Relaxed surfaces of CdInIO6 (P321)

Miller indices refer to the conventional cell with roughly a = 9.0 Å, c = 5.0 Å. A slab's termination, or an adsorbate's site, needn't be the most stable one. Unless it was free, the lattice is the bulk crystal's, which may come from another functional.

A (10-10) slab (6 Cd, 6 I, 6 In and 36 O atoms), relaxed in r2SCAN+rVV10 with the first 24 atoms held:
54
Lattice="4.9756 0 0 0 8.8932 0 0 0 30.3107" pbc="T T F"
O 3.913 3.082 11.99
O 3.913 5.722 12.144
O 3.58 8.618 12.359
O 1.063 4.535 12.829
O 1.471 1.31 13.046
O 1.471 7.523 13.15
In 2.488 3.152 13.548
I 2.527 0 13.872
Cd 0 6.13 14.219
O 3.58 1.448 14.39
O 3.505 4.506 14.892
O 3.58 7.72 14.867
O 1.471 0.06 15.419
O 1.396 3.274 15.444
O 1.396 5.895 15.921
Cd 0 1.683 16.091
I 2.449 4.447 16.439
In 2.488 7.598 16.763
O 3.505 3.077 17.161
O 3.505 5.757 17.264
O 3.913 0.089 17.482
O 1.396 4.171 17.952
O 1.063 1.276 18.167
O 1.063 7.529 18.321
O 1.943 7.729 7.398
O 4.29 0.032 7.575
O 1.973 1.593 8
Cd 0.329 6.967 8.477
I 2.799 8.868 8.556
In 2.704 2.91 9.423
O 3.538 7.336 9.526
O 3.951 4.494 9.687
O 3.561 1.122 9.929
O 1.402 8.519 9.957
O 1.105 5.677 10.402
O 1.041 3.017 10.633
Cd 0.199 0.916 11.317
I 0.003 4.45 11.281
In 2.473 7.064 11.278
I 4.973 0.003 19.029
In 2.503 2.617 19.033
Cd 4.777 5.363 18.994
O 3.935 7.464 19.678
O 3.871 1.23 19.909
O 3.573 4.072 20.354
O 1.415 5.568 20.382
O 1.025 0.048 20.624
O 1.437 2.889 20.785
In 2.271 7.356 20.887
Cd 4.647 2.521 21.834
I 2.177 4.422 21.754
O 3.003 6.039 22.31
O 0.686 4.479 22.736
O 3.033 3.282 22.913

A (10-10) slab (9 Cd, 9 I, 9 In and 54 O atoms), relaxed in r2SCAN+rVV10 with the first 35 atoms held:
81
Lattice="4.9756 0 0 0 8.8932 0 0 0 38.0124" pbc="T T F"
Cd 0 6.13 14.219
O 3.58 1.448 14.39
O 3.505 4.506 14.892
O 3.58 7.72 14.867
O 1.471 0.06 15.419
O 1.396 3.274 15.444
O 1.396 5.895 15.921
Cd 0 1.683 16.091
I 2.449 4.447 16.439
In 2.488 7.598 16.763
O 3.505 3.077 17.161
O 3.505 5.757 17.264
O 3.913 0.089 17.482
O 1.396 4.171 17.952
O 1.063 1.276 18.167
O 1.063 7.529 18.321
I 0 0 19.006
In 2.488 2.59 19.006
Cd 0 5.527 19.006
O 3.913 7.529 19.691
O 3.913 1.276 19.845
O 3.58 4.171 20.06
O 1.063 0.089 20.531
O 1.471 5.757 20.748
O 1.471 3.077 20.851
In 2.488 7.598 21.249
I 2.527 4.447 21.573
Cd 0 1.683 21.921
O 3.58 5.895 22.091
O 3.505 0.06 22.593
O 3.58 3.274 22.569
O 1.471 4.506 23.121
O 1.396 7.72 23.145
O 1.396 1.448 23.623
Cd 0 6.13 23.793
O 1.923 7.747 7.374
O 4.27 0.047 7.547
O 1.958 1.611 8.009
Cd 0.302 6.975 8.434
I 2.783 8.883 8.533
In 2.69 2.915 9.461
O 3.52 7.348 9.497
O 3.948 4.517 9.602
O 3.545 1.109 9.923
O 1.375 8.52 9.937
O 1.114 5.655 10.363
O 0.973 3.001 10.604
I 4.936 4.465 11.219
In 2.434 7.085 11.24
Cd 0.19 0.908 11.308
O 3.755 3.123 11.837
O 3.901 5.764 12.069
O 3.572 8.606 12.356
O 0.984 4.502 12.803
O 1.45 1.332 13.056
O 1.416 7.543 13.11
In 2.483 3.174 13.526
I 2.527 8.891 13.862
I 2.449 8.891 24.15
In 2.492 3.174 24.486
O 3.56 7.543 24.903
O 3.525 1.332 24.956
O 3.992 4.502 25.209
O 1.403 8.606 25.657
O 1.074 5.764 25.944
O 1.221 3.123 26.175
Cd 4.786 0.908 26.705
I 0.04 4.465 26.794
In 2.541 7.085 26.772
O 4.003 3.001 27.408
O 3.862 5.655 27.649
O 1.431 1.109 28.09
O 3.601 8.52 28.076
O 1.027 4.517 28.411
O 1.456 7.348 28.516
In 2.286 2.915 28.552
I 2.193 8.883 29.479
Cd 4.673 6.975 29.579
O 3.017 1.611 30.004
O 0.706 0.047 30.466
O 3.053 7.747 30.639
